Relaxed structures: amorphous Mo70Co30

A learned potential made each cell by melting and quenching, and DFT then relaxed it at 0 K.

A cell of the glass, with its volume free (30 Co and 70 Mo atoms), relaxed in r2SCAN:
100
Lattice="11.2793 0 0 0 11.2793 0 0 0 11.2793" pbc="T T T"
Mo 4.208 0.154 0.127
Co 7.679 2.538 0.153
Mo 8.822 9.595 0.222
Co 10.987 11.273 0.214
Co 1.795 3.79 0.504
Co 5.821 9.057 0.492
Mo 6.836 0.109 0.606
Co 0.573 8.964 0.733
Co 3.944 7.185 0.889
Mo 6.19 6.372 1.09
Mo 5.443 2.367 1.193
Mo 1.593 6.545 1.229
Mo 10.905 4.825 1.327
Co 9.062 0.825 1.36
Mo 3.079 9.15 1.402
Mo 4.099 4.734 1.506
Co 10.426 7.579 1.841
Co 6.751 4.181 1.919
Mo 0.186 1.892 2.079
Mo 9.012 3.242 2.06
Mo 8.004 8.122 2.164
Mo 1.721 11.101 2.153
Mo 3.216 2.044 2.367
Mo 10.314 10.235 2.478
Mo 4.808 11.094 2.577
Co 7.151 1.604 2.731
Mo 8.727 5.802 2.697
Mo 1.771 4.237 2.902
Mo 5.365 8.465 2.958
Co 1.187 8.516 3.079
Mo 7.656 10.404 3.266
Mo 3.248 6.766 3.52
Mo 6.111 6.112 3.729
Mo 0.286 6.27 3.694
Mo 9.596 1.406 3.895
Mo 4.479 4.037 3.966
Co 5.307 1.812 4.297
Mo 7.444 3.654 4.334
Mo 10.537 3.86 4.323
Mo 10.077 8.264 4.343
Mo 1.381 2.062 4.422
Mo 3.08 9.51 4.387
Mo 0.601 10.642 4.585
Co 3.348 0.623 4.65
Co 7.238 8.322 4.806
Co 5.495 10.456 4.834
Co 8.802 5.863 5.06
Co 9.213 10.365 5.217
Mo 2.053 4.894 5.333
Mo 7.473 1.139 5.357
Mo 1.569 7.861 5.722
Mo 4.822 8.005 5.659
Co 4.283 5.639 6.086
Co 6.776 6.024 6.129
Mo 10.509 1.069 6.219
Mo 3.437 2.844 6.337
Mo 10.909 5.881 6.295
Mo 9.014 3.582 6.477
Mo 6.201 3.518 6.593
Mo 8.921 7.953 6.588
Mo 7.054 10.125 6.685
Mo 2.038 0.383 6.763
Mo 0.614 3.183 6.806
Mo 5.196 0.939 6.874
Mo 11.076 9.553 6.904
Co 4.359 9.938 7.184
Co 7.624 1.447 7.759
Co 9.198 10.96 7.781
Mo 2.189 5.432 7.87
Co 3.721 7.388 7.888
Mo 6.255 7.98 7.875
Mo 8.363 5.868 8.16
Mo 2.055 9.427 8.154
Mo 11.208 7.207 8.34
Co 9.939 2.197 8.375
Mo 5.523 5.5 8.386
Co 4.291 3.403 8.511
Mo 10.538 4.559 8.77
Mo 0.412 0.605 8.897
Mo 3.435 0.708 8.94
Mo 8.752 8.82 8.914
Mo 1.713 3.008 9.103
Mo 7.919 3.5 9.133
Mo 6.535 10.593 9.33
Mo 5.891 1.862 9.602
Mo 4.226 9.265 9.697
Mo 11.054 9.553 9.762
Mo 8.819 0.708 10.042
Co 4.955 7.078 10.118
Mo 2.03 7.666 10.155
Mo 3.309 5.248 10.27
Co 0.801 5.339 10.297
Mo 7.355 7.367 10.434
Co 2.006 10.306 10.624
Co 5.875 4.363 10.691
Co 3.775 2.822 10.807
Mo 10.115 6.997 10.764
Mo 10.515 2.708 10.89
Mo 1.765 1.401 11.191
Mo 8.486 5 11.209

A cell of the glass, with its volume free (30 Co and 70 Mo atoms), relaxed in r2SCAN:
100
Lattice="11.292 0 0 0 11.292 0 0 0 11.292" pbc="T T T"
Mo 6.991 7.966 0.034
Mo 2.501 1.989 0.169
Mo 7.219 3.659 0.319
Mo 0.056 0.443 0.516
Mo 9.389 2.05 0.528
Mo 4.032 8.729 0.488
Co 2.172 10.661 0.59
Co 8.66 6.005 0.802
Mo 1.225 8.476 0.997
Mo 0.607 3.143 1.345
Mo 5.338 5.951 1.278
Mo 9.73 8.442 1.325
Mo 0.308 5.983 1.414
Mo 4.484 0.162 1.46
Mo 6.937 1.307 1.52
Co 4.802 2.921 1.697
Mo 2.756 4.466 1.761
Mo 7.029 9.911 2.067
Mo 9.572 4.014 2.274
Co 9.191 11.288 2.314
Mo 7.345 7.259 2.643
Co 5.107 8.392 2.559
Mo 2.384 0.949 2.744
Co 2.878 9.499 2.694
Mo 3.035 6.801 2.813
Co 10.865 1.614 2.897
Mo 6.979 4.464 2.895
Mo 0.276 10.491 2.933
Co 8.396 2.118 3.437
Mo 9.637 6.261 3.388
Mo 0.614 8.045 3.469
Co 4.406 4.349 3.662
Mo 9.13 9.153 3.722
Co 4.723 10.628 3.745
Mo 5.415 1.986 3.945
Mo 1.054 5.314 3.97
Co 5.498 6.395 4.1
Mo 2.22 3.061 4.262
Mo 7.225 0.071 4.356
Co 6.551 8.87 4.501
Co 10.945 3.17 4.625
Co 0.813 0.805 4.86
Co 8.642 3.987 4.877
Mo 4.137 8.267 4.886
Mo 9.687 0.534 4.993
Co 3.379 0.995 5.115
Mo 2.27 10.061 5.105
Co 10.139 7.626 5.337
Co 6.175 4.379 5.381
Mo 7.75 6.621 5.366
Co 11.05 9.791 5.54
Mo 3.381 5.598 5.625
Mo 1.252 7.333 5.824
Mo 10.423 5.251 5.974
Mo 7.142 2.283 6.097
Mo 5.342 10.919 6.132
Mo 8.346 9.3 6.195
Mo 4.2 3.056 6.351
Co 5.949 8.574 6.808
Mo 1.615 1.83 6.901
Mo 10.018 2.683 7.035
Mo 1.413 4.259 7.002
Mo 5.522 6.124 6.987
Co 11.089 0.305 7.188
Mo 8.117 4.862 7.325
Mo 3.435 8.178 7.301
Mo 8.368 0.594 7.356
Mo 2.94 11.012 7.439
Mo 10.146 7.24 7.715
Mo 0.879 9.317 7.703
Mo 5.527 1.049 8.183
Mo 7.633 7.386 8.213
Mo 1.412 6.513 8.262
Mo 9.729 9.756 8.417
Mo 3.703 5.282 8.517
Mo 5.967 3.471 8.617
Co 10.741 4.823 8.607
Co 4.73 9.845 8.593
Mo 7.135 9.825 8.76
Mo 3.101 2.549 8.885
Mo 8.776 3.221 9.226
Co 1.184 0.158 9.364
Co 9.98 0.694 9.475
Mo 5.117 7.685 9.471
Mo 0.217 2.519 9.629
Co 8.898 5.821 9.745
Mo 2.354 8.889 9.737
Mo 3.608 0.105 10.029
Mo 7.438 1.186 9.98
Mo 6.498 5.567 9.953
Co 9.074 8.194 10.147
Mo 1.511 4.574 10.299
Mo 11.13 6.975 10.412
Co 11.184 9.669 10.45
Co 5.195 1.866 10.785
Mo 4.365 4.143 10.805
Mo 5.937 10.547 10.871
Co 10.225 4.396 11.043
Mo 2.815 6.532 11.147
Mo 8.743 10.505 11.246

A cell of the glass, with its volume free (30 Co and 70 Mo atoms), relaxed in r2SCAN:
100
Lattice="11.2835 0 0 0 11.2835 0 0 0 11.2835" pbc="T T T"
Co 9.353 4.288 0.16
Mo 3.485 0.659 0.302
Mo 6.257 1.337 0.413
Mo 4.619 3.584 0.353
Mo 1.98 7.346 0.442
Co 7.758 10.578 0.386
Co 7.742 6.011 0.649
Mo 0.962 9.954 0.567
Mo 8.849 2.001 0.809
Mo 10.186 6.748 0.757
Mo 6.37 8.424 0.949
Mo 3.681 9.23 0.997
Mo 0.526 1.097 1.072
Co 2.477 5.034 1.362
Mo 4.802 6.207 1.454
Mo 0.075 3.736 1.559
Co 8.699 8.514 1.711
Co 5.481 10.678 1.822
Mo 2.437 2.607 1.926
Mo 6.778 3.985 1.884
Mo 9.722 10.983 2.068
Co 10.995 8.556 2.269
Co 9.19 4.967 2.434
Mo 4.81 1.739 2.506
Mo 0.605 6.143 2.631
Co 7.252 0.886 2.761
Co 1.993 8.585 2.796
Mo 2.856 11.038 2.763
Mo 7.43 6.806 2.931
Co 4.106 4.151 2.972
Mo 8.982 2.515 3.302
Mo 4.809 8.469 3.312
Mo 7.252 9.795 3.411
Co 0.536 10.452 3.58
Mo 0.384 1.758 3.667
Co 1.827 4.08 3.715
Mo 2.988 6.539 3.706
Co 5.614 5.669 3.931
Co 10.694 4.164 4.134
Mo 6.029 3.056 4.276
Mo 9.546 8.999 4.345
Mo 9.87 6.539 4.385
Mo 5.241 0.024 4.534
Mo 9.639 0.233 4.729
Mo 3.03 1.842 4.69
Mo 7.965 4.599 4.75
Mo 2.949 9.676 5.002
Mo 0.652 8.271 5.09
Co 0.933 5.722 5.266
Co 7.367 1.146 5.366
Mo 3.486 4.484 5.63
Mo 7.512 7.178 5.579
Mo 4.837 7.076 5.689
Co 5.667 9.255 5.671
Mo 1.022 0.229 5.921
Mo 0.885 3.304 5.947
Mo 9.708 2.45 5.973
Co 5.834 4.777 6.227
Mo 7.871 9.938 6.191
Mo 4.978 2.154 6.432
Co 2.547 7.052 6.391
Mo 9.709 4.913 6.651
Co 10.296 10.153 6.831
Mo 3.399 0.024 7.28
Mo 7.166 2.747 7.444
Mo 1.294 9.239 7.426
Co 8.822 0.694 7.54
Mo 9.467 7.836 7.463
Mo 0.267 6.351 7.591
Mo 4.071 8.96 7.594
Mo 6.171 11.206 7.608
Mo 2.534 2.299 7.673
Co 11.133 1.357 7.898
Mo 7.321 5.614 7.932
Co 4.521 6.324 7.991
Mo 2.365 4.828 8.061
Mo 6.518 8.182 8.085
Co 0.162 3.75 8.374
Mo 4.783 3.951 8.581
Mo 9.157 2.973 8.911
Mo 2.285 7.226 8.979
Mo 8.45 10.002 8.983
Co 11.118 10.264 9.127
Mo 4.735 1.507 9.367
Mo 9.405 5.609 9.44
Co 7.448 1.037 9.583
Mo 1.562 0.777 9.696
Mo 11.092 7.999 9.753
Mo 2.59 9.719 9.791
Mo 4.606 7.841 10.199
Mo 8.094 7.887 10.222
Mo 5.591 10.28 10.228
Mo 9.886 0.554 10.333
Mo 7.039 3.535 10.285
Mo 6.034 5.813 10.252
Co 3.441 5.536 10.378
Co 11.039 2.766 10.474
Mo 2.276 3.147 10.455
Mo 0.644 5.361 10.592
Co 9.894 9.47 11.238

A cell of the glass, with its volume free (30 Co and 70 Mo atoms), relaxed in r2SCAN:
100
Lattice="11.2757 0 0 0 11.2757 0 0 0 11.2757" pbc="T T T"
Mo 0.466 2.858 0.008
Mo 5.55 9.952 0.171
Co 2.658 4.259 0.266
Mo 3.005 9.812 0.387
Co 0.33 5.14 0.484
Mo 8.034 10.369 0.713
Mo 8.854 6.044 0.804
Mo 5.19 3.34 0.879
Co 7.88 3.519 1.106
Mo 0.751 8.641 1.056
Mo 2.486 1.649 1.235
Mo 6.665 1.192 1.254
Mo 4.417 7.658 1.357
Co 10.383 10.579 1.582
Co 2.136 6.287 1.697
Co 4.403 0.521 1.788
Mo 6.303 5.559 1.937
Mo 10.119 3.636 2.007
Mo 6.953 8.179 2.143
Co 0.043 1.499 2.181
Co 8.893 1.33 2.396
Mo 11.057 6.481 2.431
Mo 1.565 4.011 2.58
Co 3.88 5.204 2.64
Mo 1.691 10.729 2.61
Co 2.615 8.396 2.745
Mo 9.384 8.456 2.776
Mo 4.752 9.794 2.919
Mo 4.215 2.716 3.148
Co 7.838 10.57 3.215
Mo 8.692 5.264 3.275
Mo 7.152 2.875 3.504
Co 5.834 0.605 3.776
Co 0.393 8.881 3.769
Mo 10.378 11.212 3.945
Co 3.36 0.453 4.104
Mo 4.72 7.145 4.199
Mo 1.376 1.879 4.253
Mo 1.824 6.624 4.275
Mo 5.82 4.784 4.389
Co 7.574 7.086 4.367
Mo 11.139 4.519 4.588
Mo 9.609 2.494 4.721
Mo 6.479 9.236 4.853
Mo 2.949 4.286 5.009
Mo 3.091 9.208 4.989
Mo 10.257 6.964 5.134
Mo 7.726 0.667 5.367
Mo 9.247 9.391 5.378
Co 1.14 10.751 5.372
Mo 4.856 2.206 5.538
Mo 8.296 4.968 5.759
Co 7.261 2.892 6.176
Co 6.131 6.479 6.182
Mo 4.836 10.998 6.222
Co 0.928 2.801 6.341
Mo 0.823 8.42 6.336
Mo 10.31 0.514 6.636
Co 2.575 0.795 6.575
Mo 1.292 5.381 6.673
Mo 3.474 6.934 6.659
Mo 5.087 4.45 6.965
Mo 7.988 7.626 6.982
Mo 5.34 8.698 7.127
Mo 10.06 3.476 7.228
Mo 7.598 10.48 7.431
Co 2.882 9.469 7.548
Mo 2.862 2.928 7.703
Mo 10.275 6.029 7.657
Mo 5.82 1.689 7.944
Co 0.78 10.802 7.862
Mo 10.141 8.658 8.15
Mo 8.528 1.716 8.324
Mo 7.498 4.349 8.266
Co 1.549 7.225 8.379
Mo 5.787 6.466 8.716
Mo 0.095 1.822 8.845
Co 3.259 5.499 8.762
Co 5.172 10.533 8.833
Mo 2.875 0.195 9.038
Mo 1.027 4.466 9.171
Mo 7.283 8.973 9.408
Mo 4.862 3.662 9.5
Mo 8.422 6.585 9.519
Mo 4.08 8.262 9.532
Mo 9.725 10.807 9.526
Mo 1.059 9.24 9.646
Co 7.157 0.273 9.903
Co 2.561 2.337 10.024
Mo 9.527 4.012 10.103
Co 7.101 2.602 10.227
Mo 10.938 6.749 10.172
Mo 4.786 1.11 10.6
Co 6.908 4.947 10.709
Mo 2.162 6.83 10.749
Mo 0.698 0.169 10.994
Mo 4.567 5.746 11.066
Co 6.588 7.415 11.128
Mo 9.292 1.516 11.197
Mo 9.564 8.59 11.156

A cell of the glass, with its volume free (30 Co and 70 Mo atoms), relaxed in r2SCAN:
100
Lattice="11.2841 0 0 0 11.2841 0 0 0 11.2841" pbc="T T T"
Co 0.074 2.648 0.049
Mo 2.613 2.721 0.04
Mo 6.288 7.857 0.119
Co 8.957 10.743 0.229
Mo 7.168 3.799 0.32
Mo 10.742 6.927 0.325
Mo 3.176 5.158 0.403
Mo 3.714 7.63 0.7
Mo 5.171 1.598 0.819
Co 11.246 11.194 0.771
Mo 9.261 1.849 0.909
Co 5.694 5.681 0.853
Co 1.409 9.101 0.952
Mo 9.585 4.443 1.135
Mo 4.715 9.966 1.086
Co 8.252 6.841 1.434
Co 7.122 0.458 1.512
Mo 2.768 0.217 1.569
Mo 10.102 8.907 1.892
Co 5.284 3.799 2.022
Mo 0.956 4.376 1.95
Mo 1.353 6.968 2.149
Mo 7.439 9.386 2.134
Mo 0.723 1.73 2.333
Mo 9.535 0.243 2.807
Mo 3.128 2.953 2.769
Mo 3.601 5.804 2.838
Mo 5.755 7.471 2.782
Co 10.241 6.167 2.856
Mo 7.552 2.576 2.993
Mo 7.719 5.161 3.125
Mo 0.733 10.288 3.107
Mo 5.021 1.358 3.384
Mo 2.908 8.697 3.353
Co 4.847 10.106 3.537
Mo 10.051 3.351 3.563
Mo 8.591 7.666 3.978
Co 0.092 8.039 4.021
Mo 7.144 11.221 4.032
Mo 5.537 4.215 4.375
Mo 2.783 0.217 4.479
Co 1.405 2.821 4.501
Co 0.015 0.935 4.639
Mo 0.537 5.206 4.576
Co 3.106 4.561 4.842
Mo 9.58 9.939 4.915
Co 9.49 5.632 5.127
Mo 6.354 8.941 5.087
Mo 8.967 1.531 5.214
Co 6.917 6.337 5.245
Mo 4.522 6.686 5.151
Mo 1.966 7.085 5.461
Co 5.189 11.219 5.727
Mo 6.481 2.03 5.802
Mo 3.895 2.272 5.843
Mo 8.027 3.993 5.8
Mo 1.065 9.878 5.756
Co 10.822 3.146 6.142
Mo 3.812 8.992 6.203
Mo 10.635 7.453 6.258
Co 1.479 1.354 6.511
Co 7.671 11.064 6.614
Mo 2.004 3.886 6.765
Mo 8.211 8.546 6.828
Mo 10.457 0.555 7.025
Mo 4.907 4.418 7.228
Co 5.627 7.427 7.222
Mo 7.706 6.046 7.515
Mo 3.395 11.093 7.475
Co 10.476 9.516 7.559
Mo 0.791 5.866 7.727
Co 3.382 6.656 7.662
Co 5.877 9.955 7.838
Co 8.638 1.966 7.853
Mo 9.805 4.588 7.97
Mo 1.533 8.605 7.987
Mo 5.799 1.286 8.136
Mo 3.069 2.198 8.508
Mo 7.129 3.828 8.649
Mo 1.066 11.136 8.557
Mo 0.315 2.699 8.681
Mo 8.657 10.44 8.922
Mo 10.095 7.345 8.968
Mo 7.176 8.079 9.086
Mo 2.671 4.769 9.217
Mo 4.263 8.605 9.218
Mo 5.181 6.064 9.558
Co 10.22 0.894 9.871
Mo 4.198 0.38 10.035
Co 9.344 3.262 10.027
Mo 5 3.343 10.143
Mo 1.866 7.254 10.127
Mo 7.48 1.448 10.172
Mo 0.18 4.855 10.347
Mo 8.372 5.794 10.325
Mo 11.061 9.446 10.299
Co 2.527 9.851 10.407
Co 1.438 0.81 10.641
Mo 6.572 10.351 10.573
Co 8.69 8.523 10.984

A cell of the glass, with its volume free (30 Co and 70 Mo atoms), relaxed in r2SCAN:
100
Lattice="11.2754 0 0 0 11.2754 0 0 0 11.2754" pbc="T T T"
Co 5.612 2.418 0.088
Mo 4.018 4.61 0.195
Mo 4.229 0.161 0.342
Co 7.076 0.376 0.27
Mo 3.885 7.703 0.258
Mo 1.516 3.755 0.361
Mo 0.204 9.641 0.543
Mo 10.556 7.347 0.881
Mo 8.305 9.543 0.85
Mo 7.992 3.017 1.062
Mo 10.271 4.691 1.24
Mo 1.619 6.424 1.361
Mo 8.227 6.711 1.451
Mo 3.462 2.302 1.588
Mo 5.734 6.232 1.571
Mo 5.512 9.638 1.585
Co 10.868 2.056 1.689
Mo 1.283 0.247 1.952
Co 5.79 3.708 2.065
Mo 2.776 9.361 2.238
Co 8.655 1.141 2.264
Mo 5.946 1.086 2.385
Co 10.17 10.582 2.387
Mo 3.374 4.853 2.693
Co 0.918 4.421 2.832
Co 7.97 4.707 2.838
Co 6.759 8.219 2.923
Mo 4.114 7.395 3.109
Co 9.207 8.424 3.077
Mo 0.418 8.743 3.27
Co 9.764 3.276 3.374
Mo 10.303 6.063 3.385
Mo 3.755 0.184 3.506
Mo 7.814 10.595 3.468
Mo 1.666 2.308 3.556
Co 4.499 2.791 3.898
Mo 10.519 1.012 4.139
Mo 7.386 2.562 4.132
Mo 5.801 5.119 4.122
Co 7.89 6.661 4.133
Mo 1.547 6.642 4.35
Mo 5.16 9.451 4.491
Co 10.015 9.909 4.779
Mo 1.536 10.996 4.878
Mo 11.111 4.356 5.124
Co 2.79 8.765 5.077
Mo 5.877 0.711 5.185
Mo 2.743 4.418 5.205
Co 4.103 6.558 5.344
Mo 7.535 8.825 5.414
Mo 8.348 4.597 5.528
Co 3.152 1.771 5.581
Mo 9.905 7.165 5.579
Co 9.542 2.406 5.867
Co 0.467 8.711 5.887
Mo 8.441 0.25 6.007
Mo 5.43 3.594 6.131
Co 3.75 10.757 6.218
Mo 0.777 2.374 6.343
Mo 6.563 6.562 6.292
Co 11.056 11.172 6.579
Mo 2.38 7.015 7.143
Mo 4.762 8.467 7.121
Mo 7.425 2.237 7.341
Mo 0.563 5.317 7.326
Co 4.462 5.524 7.423
Mo 9.368 9.361 7.367
Mo 6.366 10.516 7.425
Mo 4.679 1.446 7.484
Mo 2.907 3.529 7.618
Mo 1.995 9.536 7.584
Co 9.284 6.363 7.836
Mo 9.746 3.869 7.944
Mo 1.861 0.778 7.968
Co 11.211 7.769 8.034
Mo 7.123 4.853 8.186
Mo 10.216 1.344 8.429
Mo 7.313 7.936 8.394
Co 4.044 10.714 8.7
Co 0.933 3.23 9.006
Mo 11.087 10.291 9.146
Mo 5.153 3.611 9.164
Co 3.578 8.275 9.187
Mo 8.143 10.914 9.24
Co 5.876 0.894 9.525
Mo 2.685 5.597 9.521
Mo 5.325 6.521 9.494
Mo 3.301 2.053 9.935
Mo 7.806 2.556 9.853
Mo 0.018 5.593 9.949
Mo 9.404 8.154 10.046
Mo 1.254 7.856 10.072
Mo 5.766 9.597 10.122
Mo 8.682 5.534 10.275
Mo 2.402 10.172 10.409
Mo 10.287 3.07 10.58
Mo 1.03 1.138 10.714
Co 6.574 4.719 11.038
Co 6.84 7.616 11.003
Mo 9.637 0.532 11.248
